Relaxed point defects in MgLiSnNaSe4 (P21)

Each is one defect in a periodic cell, named by the atoms that it adds and removes. Nearby atoms may have rearranged, and its site needn't be the most stable one. Unless it was free, the lattice is the bulk crystal's, which may come from another functional.

Se in place of one Na atom (Li6Mg6Na5Se25Sn6, charge -3), loosely relaxed in r2SCAN+rVV10:
48
Lattice="0.0234 -6.8317 7.0969 -9.0639 -6.8317 -0.0573 9.0405 -6.8317 -7.0396" pbc="T T T"
Se 2.255 -10.909 -5.812
Sn 6.893 -6.822 -5.716
Se 0.236 -14.251 -4.981
Mg 0.04 -10.282 -4.783
Li 4.575 -10.133 -4.685
Se 4.754 -7.607 -4.657
Mg 0.209 -13.747 -2.464
Li 4.233 -13.539 -2.495
Se 4.127 -4.333 -2.495
Se 0.253 -17.834 -2.416
Mg -0.198 -6.834 -2.411
Se 0.152 -11.131 -2.322
Li 4.597 -6.82 -2.294
Se 4.331 -10.981 -2.244
Se 2.167 -7.599 -1.71
Se -2.312 -7.612 -1.456
Se -2.119 -14.297 -1.387
Na -2.48 -10.369 -1.366
Sn 2.241 -10.097 -1.29
Sn 2.152 -3.366 -1.301
Se 2.265 -14.54 -1.211
Se 6.773 -13.969 -1.162
Sn 2.359 -17.094 -1.148
Na 6.813 -10.422 -1.095
Se -6.91 -11.062 1.024
Sn -2.177 -13.65 1.083
Na 2.161 -7.098 1.092
Se 2.154 -10.592 1.207
Sn -2.83 -6.642 1.171
Na 2.453 -13.43 1.378
Se -2.294 -11.146 1.386
Se -2.157 -3.864 1.538
Se -2.236 -17.89 1.623
Se -4.326 -14.486 2.044
Se -5.693 -6.897 2.116
Se -0.057 -14.506 2.225
Mg 0.112 -3.19 2.234
Li 4.516 -10.163 2.296
Mg -0.138 -10.035 2.299
Se -0.291 -7.54 2.295
Li -4.728 -10.878 2.421
Se -4.162 -8.526 2.965
Li -4.526 -13.983 4.571
Se -0.009 -11.056 4.688
Mg 0.008 -6.817 4.691
Se -4.7 -11.447 4.939
Se -6.837 -14.537 5.569
Na -2.475 -9.998 5.931

Se in place of one Na atom (Li6Mg6Na5Se25Sn6, charge +2, atomic moments summing to 0.6 μB), relaxed in r2SCAN+rVV10:
48
Lattice="0.0234 -6.8317 7.0969 -9.0639 -6.8317 -0.0573 9.0405 -6.8317 -7.0396" pbc="T T T"
Se 2.227 -10.998 -5.905
Sn 6.753 -6.812 -5.776
Se -0.065 -14.442 -4.812
Mg -0.126 -10.321 -4.719
Li 4.515 -10.269 -4.685
Se 4.883 -7.797 -4.484
Se 4.212 -11.243 -2.409
Mg -0.011 -6.872 -2.357
Se 4.257 -4.178 -2.392
Se -0.014 -17.821 -2.304
Mg 0.013 -13.686 -2.293
Se 0.076 -11.09 -2.293
Li 4.413 -13.718 -2.173
Li 4.566 -6.673 -2.239
Se 2.281 -7.663 -1.608
Sn 2.212 -17.039 -1.338
Sn 2.258 -10.18 -1.315
Se 2.198 -14.534 -1.234
Se -2.263 -14.102 -1.192
Na 6.469 -10.106 -1.193
Se -2.235 -7.49 -1.217
Sn 2.218 -3.511 -1.197
Na -2.429 -10.418 -1.065
Se -6.252 -6.699 0.921
Se -6.873 -11.02 1.163
Se 2.271 -10.686 1.176
Na 2.457 -7.129 1.188
Sn -2.118 -6.677 1.151
Sn -2.213 -13.621 1.292
Se -2.291 -17.954 1.418
Na 2.546 -13.522 1.488
Se -2.259 -4.196 1.456
Se -2.269 -11.102 1.702
Li -4.673 -10.299 2.194
Se -4.357 -7.601 2.207
Se -0.033 -14.555 2.298
Mg 0.038 -10.24 2.28
Li 4.534 -10.234 2.314
Mg 0.024 -3.381 2.3
Se -4.182 -14.603 2.423
Se -0.165 -7.644 2.471
Se -4.855 -11.139 4.564
Li -4.448 -13.645 4.718
Se 0.12 -11.085 4.727
Mg -0.135 -6.732 4.904
Se -6.824 -14.51 5.619
Na -2.439 -10.36 5.78
Se -2.314 -7.509 5.916

Se in place of one Na atom (Li6Mg6Na5Se25Sn6, charge -2, atomic moments summing to 0.7 μB), loosely relaxed in r2SCAN+rVV10:
48
Lattice="0.0234 -6.8317 7.0969 -9.0639 -6.8317 -0.0573 9.0405 -6.8317 -7.0396" pbc="T T T"
Se 2.224 -10.864 -5.909
Sn 6.862 -6.799 -5.75
Se 0.1 -14.344 -4.938
Mg 0.036 -10.266 -4.787
Li 4.499 -10.321 -4.68
Se 4.816 -7.732 -4.672
Li 4.274 -13.465 -2.608
Se 4.092 -4.389 -2.498
Se 0.19 -17.856 -2.407
Mg 0.067 -13.734 -2.438
Se 0.115 -11.119 -2.342
Li 4.55 -6.892 -2.314
Mg -0.196 -6.812 -2.326
Se 4.298 -10.959 -2.201
Se 2.146 -7.62 -1.634
Se 2.255 -14.492 -1.39
Na -2.524 -10.375 -1.395
Se -2.189 -14.331 -1.311
Se -2.352 -7.563 -1.309
Sn 2.144 -3.375 -1.306
Sn 2.318 -17.036 -1.246
Se 6.76 -13.999 -1.169
Sn 2.192 -10.123 -1.239
Na 6.775 -10.42 -1.056
Se -6.91 -11.054 1.03
Sn -2.191 -13.658 1.148
Se 2.144 -10.696 1.233
Na 2.318 -7.092 1.151
Sn -2.587 -6.662 1.226
Na 2.492 -13.553 1.298
Se -2.282 -11.143 1.36
Se -2.21 -3.996 1.542
Se -2.252 -17.918 1.658
Se -5.359 -6.559 1.829
Se -4.259 -14.524 2.238
Mg 0.08 -3.282 2.245
Se -0.062 -14.491 2.305
Li -4.703 -10.718 2.266
Li 4.473 -10.191 2.32
Mg -0.125 -10.088 2.316
Se -0.158 -7.569 2.318
Se -4.002 -8.377 2.806
Li -4.565 -13.822 4.717
Se -0.046 -11.043 4.731
Mg 0.025 -6.836 4.732
Se -4.737 -11.288 4.755
Se -6.854 -14.544 5.64
Na -2.516 -10.034 5.949

Se in place of one Li atom (Li5Mg6Na6Se25Sn6, charge +1), loosely relaxed in r2SCAN+rVV10:
48
Lattice="0.0234 -6.8317 7.0969 -9.0639 -6.8317 -0.0573 9.0405 -6.8317 -7.0396" pbc="T T T"
Se 1.829 -11.274 -6.037
Sn 6.926 -6.768 -5.811
Mg -0.183 -10.229 -4.792
Se -0.032 -14.476 -4.718
Se 3.608 -9.883 -4.636
Se 4.866 -7.59 -4.55
Se 3.967 -11.143 -2.63
Se 4.238 -4.387 -2.505
Se 0.183 -17.927 -2.439
Li 4.55 -13.89 -2.331
Se -0.077 -11.073 -2.34
Mg -0.036 -6.744 -2.301
Mg -0.016 -13.694 -2.244
Li 4.623 -6.831 -2.121
Na 6.621 -10.449 -1.494
Se 2.242 -7.611 -1.519
Sn 2.25 -17.056 -1.273
Se 2.244 -14.515 -1.322
Sn 2.018 -10.1 -1.266
Sn 2.307 -3.347 -1.347
Se -2.215 -14.414 -1.173
Na -2.598 -10.134 -1.206
Se -2.228 -7.3 -1.16
Se 2.279 -10.808 1.138
Se -6.664 -10.733 1.081
Na -6.46 -7.285 1.132
Na 2.546 -6.789 1.243
Se -2.336 -17.9 1.29
Sn -2.202 -13.655 1.251
Sn -2.131 -6.727 1.316
Na 2.446 -13.609 1.383
Se -2.177 -11.133 1.424
Se -2.177 -4.254 1.765
Mg 0.153 -3.429 2.218
Li -4.402 -10.319 2.344
Mg 0.039 -10.247 2.3
Li 4.531 -10.183 2.313
Se 0.038 -7.667 2.303
Se -0.051 -14.498 2.375
Se -4.069 -7.831 2.412
Se -4.183 -14.54 2.45
Li -4.424 -13.547 4.753
Se -4.704 -11.048 4.75
Se 0.098 -10.991 4.78
Mg 0.056 -6.867 4.754
Se -6.713 -14.493 5.446
Se -2.2 -7.424 5.882
Na -2.39 -10.315 6.141

Se in place of one Li atom (Li5Mg6Na6Se25Sn6, charge +3), relaxed in r2SCAN+rVV10:
48
Lattice="0.0234 -6.8317 7.0969 -9.0639 -6.8317 -0.0573 9.0405 -6.8317 -7.0396" pbc="T T T"
Se 2.05 -10.94 -5.874
Sn 6.973 -6.928 -5.815
Mg -0.214 -10.204 -4.763
Se 0.004 -14.493 -4.683
Se 4.512 -10.364 -4.743
Se 4.841 -7.955 -4.526
Se 4.145 -4.476 -2.62
Se -0.033 -11.067 -2.359
Se 4.21 -11.043 -2.441
Mg -0.11 -6.742 -2.377
Se 0.125 -17.916 -2.26
Li 4.559 -13.76 -2.275
Mg -0.003 -13.664 -2.206
Li 4.592 -6.841 -1.986
Se 2.205 -7.566 -1.633
Se 2.277 -14.451 -1.37
Sn 2.251 -3.416 -1.387
Sn 2.283 -16.977 -1.263
Na -2.662 -10.219 -1.34
Sn 1.994 -10.022 -1.315
Se -2.221 -14.341 -1.189
Se -2.301 -7.341 -1.221
Na 6.713 -10.339 -1.002
Se -6.698 -10.811 1.039
Se 2.282 -10.822 1.041
Na -6.574 -7.077 0.955
Sn -2.259 -13.554 1.23
Sn -2.231 -6.851 1.24
Na 2.515 -6.841 1.199
Na 2.405 -13.661 1.372
Se -2.246 -11.028 1.383
Se -2.421 -18.132 1.636
Se -2.062 -4.233 1.561
Mg 0.024 -10.215 2.198
Se -0.122 -14.48 2.307
Li -4.49 -10.159 2.292
Li 4.405 -10.133 2.28
Se -0.05 -7.602 2.287
Se -4.194 -14.544 2.406
Se -4.266 -7.602 2.404
Mg 0.283 -3.406 2.409
Se -4.791 -11.088 4.649
Li -4.49 -13.579 4.702
Se 0.077 -11.012 4.654
Mg 0.043 -6.874 4.766
Se -6.735 -14.566 5.341
Na -2.389 -10.352 5.835
Se -2.225 -7.467 5.883

Se in place of one Li atom (Li5Mg6Na6Se25Sn6, charge -1), loosely relaxed in r2SCAN+rVV10:
48
Lattice="0.0234 -6.8317 7.0969 -9.0639 -6.8317 -0.0573 9.0405 -6.8317 -7.0396" pbc="T T T"
Sn 6.885 -6.614 -5.665
Se 0.056 -14.346 -4.809
Se 5.066 -8.054 -4.824
Se 2.778 -10.9 -4.658
Mg 0.239 -10.284 -4.469
Li 4.602 -13.351 -2.427
Li 4.561 -7.261 -2.407
Se 4.166 -4.575 -2.432
Mg 0.046 -13.668 -2.298
Se 4.251 -10.827 -2.256
Mg -0.04 -6.772 -2.267
Se -0.007 -11.091 -2.009
Sn 2.252 -16.93 -1.636
Se 2.363 -14.412 -1.503
Se 2.187 -7.654 -1.368
Sn 2.257 -3.408 -1.355
Na -2.622 -10.272 -1.26
Se -2.139 -14.462 -1.194
Se -2.243 -7.443 -1.19
Se 6.926 -13.791 -1.126
Na 6.908 -10.569 -0.966
Sn 2.178 -10.181 -1.037
Se 1.36 -18.108 0.402
Se -6.794 -10.735 1.07
Sn -2.135 -13.717 1.235
Na -6.322 -6.847 1.209
Na 2.635 -13.864 1.332
Na 2.542 -6.75 1.301
Sn -2.132 -6.709 1.253
Se -2.194 -11.183 1.437
Se 2.27 -10.923 1.386
Se -2.375 -4.219 1.515
Se -2.187 -17.802 1.869
Mg -0.066 -3.259 1.957
Li -4.467 -10.263 2.193
Se 0.02 -7.667 2.33
Se -4.163 -14.576 2.405
Se 0.023 -14.507 2.403
Mg -0.005 -10.263 2.37
Li 4.514 -10.228 2.455
Se -4.007 -7.811 2.485
Se -8.904 -10.965 4.26
Se -4.677 -11.078 4.558
Li -4.411 -13.582 4.709
Mg 0.159 -6.703 4.749
Se -0.029 -10.983 4.87
Se -6.679 -14.539 5.494
Na -2.635 -9.819 6.036

Se in place of one Mg atom (Li6Mg5Na6Se25Sn6, charge +2), relaxed in r2SCAN+rVV10:
48
Lattice="0.0234 -6.8317 7.0969 -9.0639 -6.8317 -0.0573 9.0405 -6.8317 -7.0396" pbc="T T T"
Se 2.137 -10.873 -5.926
Sn 6.925 -6.928 -5.807
Se 0.011 -14.518 -4.777
Se 0.006 -10.211 -4.727
Li 4.542 -10.158 -4.703
Se 4.903 -7.664 -4.602
Se 4.146 -11.222 -2.479
Se 4.18 -4.358 -2.455
Se 0.006 -17.899 -2.365
Mg -0.06 -13.741 -2.329
Li 4.521 -13.705 -2.283
Li 4.591 -6.799 -2.252
Se -0.012 -11.067 -2.244
Mg -0.042 -6.786 -2.192
Se 2.271 -7.668 -1.605
Se 2.209 -14.476 -1.472
Sn 2.14 -16.985 -1.368
Sn 2.277 -10.162 -1.267
Sn 2.234 -3.362 -1.278
Se -2.263 -14.309 -1.209
Na 6.522 -10.341 -1.243
Na -2.66 -10.205 -1.154
Se -2.28 -7.39 -1.188
Se 2.218 -10.877 1.149
Se -6.781 -10.832 1.123
Na 2.57 -13.706 1.232
Sn -2.301 -13.598 1.211
Na -6.463 -7.046 1.159
Na 2.519 -6.849 1.154
Sn -2.232 -6.781 1.281
Se -2.15 -17.96 1.541
Se -2.231 -11.098 1.514
Se -2.272 -4.254 1.52
Mg 0.035 -3.477 2.25
Se -0.065 -14.398 2.333
Mg 0.03 -10.189 2.296
Se -0.016 -7.605 2.278
Se -4.221 -14.567 2.416
Li -4.548 -10.328 2.359
Li 4.41 -10.17 2.386
Se -4.13 -7.836 2.477
Se 0.089 -11.045 4.739
Mg 0.039 -6.846 4.746
Li -4.499 -13.667 4.758
Se -4.845 -11.164 4.773
Se -6.776 -14.505 5.512
Na -2.43 -10.264 5.88
Se -2.221 -7.367 5.861

Se in place of one Mg atom (Li6Mg5Na6Se25Sn6, charge -2), loosely relaxed in r2SCAN+rVV10:
48
Lattice="0.0234 -6.8317 7.0969 -9.0639 -6.8317 -0.0573 9.0405 -6.8317 -7.0396" pbc="T T T"
Se 2.443 -10.653 -6.108
Sn 6.557 -7.012 -5.611
Se -0.28 -14.696 -4.71
Se 4.575 -8.044 -4.537
Li 4.57 -10.556 -4.391
Se 0.599 -11.007 -2.812
Se 0.11 -17.894 -2.383
Mg 0.065 -13.497 -2.427
Se 4.215 -4.248 -2.405
Li 4.616 -13.467 -2.288
Mg 0.029 -6.845 -2.303
Li 4.495 -6.838 -2.289
Se 4.579 -10.982 -1.886
Se 2.321 -14.486 -1.716
Na -2.095 -10.54 -1.715
Sn 2.365 -17.022 -1.459
Se 2.24 -7.632 -1.29
Se -2.148 -14.051 -1.224
Se -2.205 -7.568 -1.198
Sn 2.22 -3.361 -1.235
Sn 2.294 -10.216 -1.131
Se 6.73 -14.298 -1.032
Na 6.988 -10.091 -0.542
Na 2.393 -13.846 1.112
Se -0.105 -17.965 1.248
Se -6.807 -10.858 1.151
Se -2.246 -10.886 1.248
Sn -2.301 -6.866 1.239
Na -6.985 -6.63 1.211
Sn -2.145 -13.437 1.261
Se 2.185 -10.898 1.347
Na 2.38 -6.898 1.431
Se -2.269 -4.341 1.43
Se -2.563 -18.255 2.062
Li -4.523 -10.079 2.172
Se -4.156 -14.494 2.325
Mg -0.012 -3.559 2.265
Se -0.103 -14.358 2.36
Mg -0.046 -10.278 2.376
Li 4.338 -10.113 2.35
Se -4.416 -7.555 2.36
Se -0.211 -7.664 2.515
Se -4.751 -11.235 4.386
Li -4.441 -13.742 4.736
Se 0.038 -11.059 4.852
Mg -0.074 -6.78 4.999
Se -6.814 -14.485 5.563
Na -2.55 -10.309 5.859

Se in place of one Mg atom (Li6Mg5Na6Se25Sn6, charge +1, atomic moments summing to 0.6 μB), relaxed in r2SCAN+rVV10:
48
Lattice="0.0234 -6.8317 7.0969 -9.0639 -6.8317 -0.0573 9.0405 -6.8317 -7.0396" pbc="T T T"
Se 2.166 -10.861 -5.961
Sn 6.819 -6.96 -5.783
Se -0.088 -14.555 -4.732
Li 4.515 -10.23 -4.608
Se 4.784 -7.754 -4.611
Se 4.149 -11.245 -2.372
Se 4.209 -4.346 -2.416
Se -0.006 -17.935 -2.327
Li 4.562 -13.731 -2.278
Mg -0.038 -13.62 -2.322
Se 0.013 -11.017 -2.294
Li 4.607 -6.826 -2.263
Mg 0.006 -6.794 -2.188
Se 2.228 -14.504 -1.536
Se 2.292 -7.665 -1.535
Sn 2.169 -17.015 -1.397
Na -2.544 -10.162 -1.259
Sn 2.207 -10.179 -1.254
Sn 2.242 -3.382 -1.255
Se -2.216 -14.315 -1.191
Se -2.267 -7.328 -1.189
Na 6.516 -10.353 -1.118
Na 2.611 -13.553 1.128
Se -6.811 -10.879 1.14
Sn -2.212 -13.553 1.217
Se 2.251 -10.745 1.22
Na -6.587 -7.063 1.209
Na 2.553 -6.937 1.236
Sn -2.244 -6.778 1.291
Se -2.237 -11.039 1.454
Se -2.293 -4.258 1.548
Se -2.284 -18.083 1.573
Se 0.034 -16.828 1.876
Se 0.052 -14.24 2.34
Li -4.552 -10.292 2.292
Mg 0.014 -10.198 2.315
Se -0.048 -7.606 2.317
Mg 0.013 -3.491 2.295
Se -4.103 -14.579 2.439
Li 4.498 -10.203 2.385
Se -4.191 -7.798 2.436
Se -4.849 -11.187 4.655
Li -4.507 -13.674 4.758
Se 0.093 -11.042 4.763
Mg 0.008 -6.88 4.797
Se -6.781 -14.518 5.543
Na -2.461 -10.383 5.897
Se -2.226 -7.502 5.887

Se in place of one Mg atom (Li6Mg5Na6Se25Sn6, charge -1, atomic moments summing to 0.6 μB), loosely relaxed in r2SCAN+rVV10:
48
Lattice="0.0234 -6.8317 7.0969 -9.0639 -6.8317 -0.0573 9.0405 -6.8317 -7.0396" pbc="T T T"
Se 2.519 -10.657 -6.038
Sn 6.654 -7.007 -5.578
Se -2.433 -11.381 -4.963
Se -0.19 -14.694 -4.693
Se 4.629 -7.969 -4.548
Li 4.697 -10.489 -4.416
Se 0.41 -11.047 -2.727
Se 4.153 -4.272 -2.461
Mg 0.038 -13.578 -2.361
Se 0.079 -17.896 -2.267
Li 4.623 -13.495 -2.264
Mg -0.037 -6.827 -2.337
Li 4.482 -6.825 -2.283
Se 4.545 -10.997 -1.957
Se 2.324 -14.488 -1.661
Na -2.243 -10.523 -1.599
Sn 2.368 -17.015 -1.419
Se 2.202 -7.636 -1.388
Sn 2.281 -10.184 -1.257
Se -2.201 -14.045 -1.214
Se -2.235 -7.568 -1.197
Sn 2.188 -3.368 -1.243
Se 6.761 -14.234 -1.002
Na 6.869 -10.026 -0.534
Se -6.795 -10.879 1.143
Se -0.023 -17.94 1.216
Na 2.384 -13.832 1.155
Se 2.134 -10.9 1.194
Sn -2.288 -6.852 1.231
Na -6.846 -6.694 1.212
Sn -2.174 -13.444 1.278
Se -2.282 -10.9 1.309
Na 2.408 -6.91 1.351
Se -2.216 -4.324 1.403
Li -4.545 -10.083 2.2
Se -4.177 -14.535 2.317
Se -0.128 -14.396 2.343
Mg -0.047 -10.254 2.334
Li 4.323 -10.161 2.282
Mg 0.019 -3.581 2.325
Se -4.359 -7.575 2.404
Se -0.172 -7.643 2.468
Se -4.78 -11.247 4.423
Li -4.458 -13.769 4.725
Se 0.023 -11.043 4.806
Mg -0.051 -6.824 4.944
Se -6.811 -14.495 5.575
Na -2.546 -10.261 5.834

Na in place of one Se atom (Li6Mg6Na7Se23Sn6, charge +1), relaxed in r2SCAN+rVV10:
48
Lattice="0.0234 -6.8317 7.0969 -9.0639 -6.8317 -0.0573 9.0405 -6.8317 -7.0396" pbc="T T T"
Se 2.182 -10.927 -5.988
Sn 6.343 -6.838 -5.53
Li 4.35 -11.641 -4.794
Mg 0.045 -10.195 -4.808
Se -0.342 -14.572 -4.663
Na 6.306 -9.213 -3.425
Se 4.13 -4.358 -2.592
Se 0.101 -17.807 -2.409
Se 0.259 -11.077 -2.386
Mg 0.064 -13.669 -2.285
Li 4.594 -13.624 -2.266
Se 4.43 -11.023 -2.302
Mg -0.036 -6.772 -2.328
Na -2.431 -10.326 -1.599
Se 2.288 -7.624 -1.625
Li 4.564 -6.59 -1.624
Sn 2.192 -3.333 -1.416
Sn 2.287 -16.966 -1.305
Se 2.314 -14.425 -1.319
Sn 2.327 -10.144 -1.26
Se -2.261 -7.453 -1.273
Se -2.167 -14.369 -1.162
Se 6.807 -13.959 -1.024
Na 6.791 -10.842 -0.684
Se -6.745 -10.756 1.001
Na -6.959 -7.071 0.996
Sn -2.254 -6.757 1.149
Se -2.224 -11 1.243
Se 2.316 -10.74 1.201
Na 2.354 -6.835 1.202
Sn -2.224 -13.539 1.262
Se -2.228 -4.207 1.349
Na 2.622 -13.637 1.476
Se -2.262 -17.962 1.997
Mg 0.006 -10.225 2.211
Li -4.511 -10.041 2.193
Mg 0.104 -3.442 2.183
Se -0.053 -14.414 2.315
Li 4.549 -10.023 2.299
Se -0.175 -7.613 2.338
Se -4.386 -7.434 2.282
Se -4.268 -14.381 2.366
Se -4.783 -11.023 4.522
Li -4.462 -13.511 4.729
Se 0.002 -11.011 4.692
Mg -0.048 -6.748 4.797
Se -6.795 -14.479 5.317
Na -2.483 -9.975 5.783

Na in place of one Se atom (Li6Mg6Na7Se23Sn6, charge +2, atomic moments summing to 0.6 μB), relaxed in r2SCAN+rVV10:
48
Lattice="0.0234 -6.8317 7.0969 -9.0639 -6.8317 -0.0573 9.0405 -6.8317 -7.0396" pbc="T T T"
Se 2.125 -11.064 -6.027
Sn 6.831 -6.704 -5.687
Li 4.306 -11.634 -4.787
Mg 0.106 -10.194 -4.77
Se -0.191 -14.613 -4.61
Na 6.292 -9.172 -3.467
Se 4.133 -4.421 -2.607
Se 0.051 -17.792 -2.412
Se 0.222 -11.065 -2.354
Se 4.406 -10.98 -2.315
Mg -0.064 -6.763 -2.293
Mg 0.099 -13.639 -2.19
Li 4.513 -13.539 -2.223
Se 2.279 -7.598 -1.653
Na -2.474 -10.307 -1.536
Li 4.557 -6.574 -1.49
Sn 2.192 -3.371 -1.45
Sn 2.261 -17.001 -1.305
Sn 2.3 -10.103 -1.266
Se 2.319 -14.458 -1.248
Se -2.16 -14.361 -1.168
Se -2.285 -7.447 -1.242
Se 6.82 -13.998 -1.087
Na 6.736 -10.597 -0.713
Na -6.811 -7.197 0.943
Se -6.726 -10.773 0.974
Se 2.271 -10.705 1.189
Na 2.355 -6.876 1.207
Sn -2.277 -6.735 1.17
Sn -2.229 -13.549 1.275
Se -2.253 -11.016 1.265
Se -2.258 -4.174 1.333
Na 2.479 -13.555 1.499
Se -2.259 -17.907 1.952
Mg -0.031 -10.201 2.21
Li -4.512 -10.041 2.194
Mg 0.107 -3.562 2.151
Li 4.454 -10.056 2.31
Se -0.184 -7.584 2.336
Se -4.264 -14.435 2.354
Se -0.086 -14.439 2.354
Se -4.355 -7.442 2.372
Se -4.846 -11.068 4.483
Li -4.452 -13.537 4.717
Se -0.009 -11.011 4.679
Mg 0.027 -6.723 4.77
Se -6.759 -14.519 5.271
Na -2.531 -10.067 5.726

Li in place of one Se atom (Li7Mg6Na6Se23Sn6, charge +1), relaxed in r2SCAN+rVV10:
48
Lattice="0.0234 -6.8317 7.0969 -9.0639 -6.8317 -0.0573 9.0405 -6.8317 -7.0396" pbc="T T T"
Se 2.117 -11.02 -6.033
Sn 6.306 -6.912 -5.421
Li 4.313 -11.54 -4.801
Mg 0.036 -10.195 -4.817
Se -0.377 -14.651 -4.59
Li 6.618 -9.401 -3.345
Se 4.101 -4.375 -2.644
Se 0.071 -17.819 -2.409
Se 0.334 -11.086 -2.412
Se 4.534 -10.821 -2.376
Mg -0.108 -6.758 -2.336
Mg 0.088 -13.672 -2.248
Li 4.591 -13.471 -2.214
Li 4.586 -6.688 -1.849
Na -2.416 -10.341 -1.695
Se 2.24 -7.559 -1.639
Sn 2.166 -3.363 -1.453
Sn 2.268 -16.961 -1.309
Sn 2.374 -10.071 -1.305
Se -2.165 -14.406 -1.204
Se 2.321 -14.417 -1.244
Se -2.311 -7.44 -1.229
Se 6.772 -13.956 -0.942
Na 6.79 -10.905 -0.619
Se -6.735 -10.773 0.969
Na -6.976 -7.163 1.013
Sn -2.239 -13.542 1.211
Se -2.223 -10.999 1.159
Se 2.329 -10.672 1.158
Na 2.365 -6.868 1.207
Sn -2.295 -6.724 1.191
Se -2.249 -4.163 1.4
Na 2.603 -13.562 1.574
Se -2.263 -18.014 2.076
Mg -0.01 -10.198 2.158
Li -4.495 -10.015 2.169
Mg 0.125 -3.503 2.174
Se -0.08 -14.414 2.309
Li 4.561 -10.012 2.281
Se -4.252 -14.378 2.376
Se -0.203 -7.584 2.36
Se -4.41 -7.396 2.354
Se -4.816 -11.017 4.492
Se -0.039 -10.997 4.647
Li -4.495 -13.503 4.741
Mg -0.087 -6.771 4.843
Se -6.82 -14.502 5.312
Na -2.52 -9.969 5.792

Li in place of one Se atom (Li7Mg6Na6Se23Sn6, charge -1), relaxed in r2SCAN+rVV10:
48
Lattice="0.0234 -6.8317 7.0969 -9.0639 -6.8317 -0.0573 9.0405 -6.8317 -7.0396" pbc="T T T"
Li 1.086 -13.637 -5.874
Sn 7.285 -6.723 -5.871
Se 2.037 -11.053 -5.778
Se 5.137 -7.773 -4.814
Mg -0.198 -10.19 -4.697
Li 4.428 -10.149 -4.567
Mg -0.01 -14.07 -2.599
Li 4.625 -6.963 -2.453
Li 4.372 -13.781 -2.417
Se 0.003 -11.336 -2.371
Se 0.118 -18.023 -2.276
Se 4.121 -11.24 -2.35
Mg -0.15 -6.802 -2.251
Se 4.046 -4.347 -2.312
Se 2.163 -7.793 -1.692
Se 6.666 -14.024 -1.381
Se 2.188 -14.567 -1.259
Se -2.23 -14.439 -1.277
Na -2.514 -10.358 -1.277
Sn 2.089 -10.325 -1.28
Se -6.98 -7.647 -1.16
Sn 2.159 -17.071 -1.135
Na 6.565 -10.565 -1.104
Se -2.342 -7.436 -1.096
Sn 2.132 -3.391 -1.036
Na -4.948 -5.922 0.287
Na 2.386 -6.827 0.975
Sn -2.323 -13.709 1.171
Se 2.147 -10.886 1.21
Se -7.052 -10.851 1.346
Na 2.626 -13.709 1.437
Sn -2.161 -6.872 1.434
Se -2.341 -11.154 1.476
Se -2.416 -17.831 1.635
Se -2.272 -4.325 1.738
Se -4.427 -14.53 2.307
Se -4.345 -7.822 2.255
Se 0.037 -7.809 2.32
Se -0.145 -14.431 2.389
Li -4.624 -10.385 2.439
Mg -0.077 -10.413 2.368
Li 4.369 -10.2 2.406
Mg -0.109 -2.921 2.621
Li -4.629 -13.745 4.616
Mg -0.056 -6.945 4.761
Se -4.758 -11.182 4.934
Se -0.034 -11.017 4.913
Na -2.492 -9.95 6.204

Li in place of one Se atom (Li7Mg6Na6Se23Sn6, charge +2, atomic moments summing to 0.6 μB), relaxed in r2SCAN+rVV10:
48
Lattice="0.0234 -6.8317 7.0969 -9.0639 -6.8317 -0.0573 9.0405 -6.8317 -7.0396" pbc="T T T"
Se 2.056 -11.159 -6.078
Sn 6.772 -6.759 -5.6
Li 4.26 -11.558 -4.809
Mg 0.102 -10.197 -4.789
Se -0.253 -14.687 -4.547
Li 6.648 -9.442 -3.338
Se 4.107 -4.419 -2.648
Se 0.023 -17.797 -2.42
Se 0.292 -11.076 -2.384
Se 4.501 -10.805 -2.391
Mg -0.129 -6.751 -2.309
Mg 0.11 -13.646 -2.16
Li 4.501 -13.409 -2.197
Se 2.228 -7.545 -1.652
Li 4.565 -6.661 -1.705
Na -2.462 -10.303 -1.634
Sn 2.166 -3.383 -1.481
Sn 2.245 -16.99 -1.307
Sn 2.347 -10.048 -1.305
Se -2.165 -14.408 -1.21
Se 2.321 -14.447 -1.176
Se -2.331 -7.422 -1.206
Se 6.779 -13.977 -1.022
Na 6.737 -10.668 -0.634
Se -6.715 -10.758 0.95
Na -6.835 -7.309 0.969
Se 2.286 -10.662 1.149
Sn -2.243 -13.554 1.223
Se -2.242 -11.017 1.178
Na 2.371 -6.869 1.207
Sn -2.308 -6.702 1.208
Se -2.279 -4.131 1.392
Na 2.485 -13.501 1.605
Se -2.271 -17.951 2.043
Mg 0.124 -3.616 2.134
Mg -0.04 -10.178 2.164
Li -4.48 -10.017 2.176
Se -0.11 -14.443 2.341
Li 4.458 -10.035 2.293
Se -4.252 -14.421 2.366
Se -0.2 -7.554 2.35
Se -4.376 -7.407 2.425
Se -4.871 -11.052 4.46
Se -0.047 -10.995 4.642
Li -4.484 -13.52 4.726
Mg -0.012 -6.738 4.808
Se -6.786 -14.527 5.273
Na -2.567 -10.049 5.754
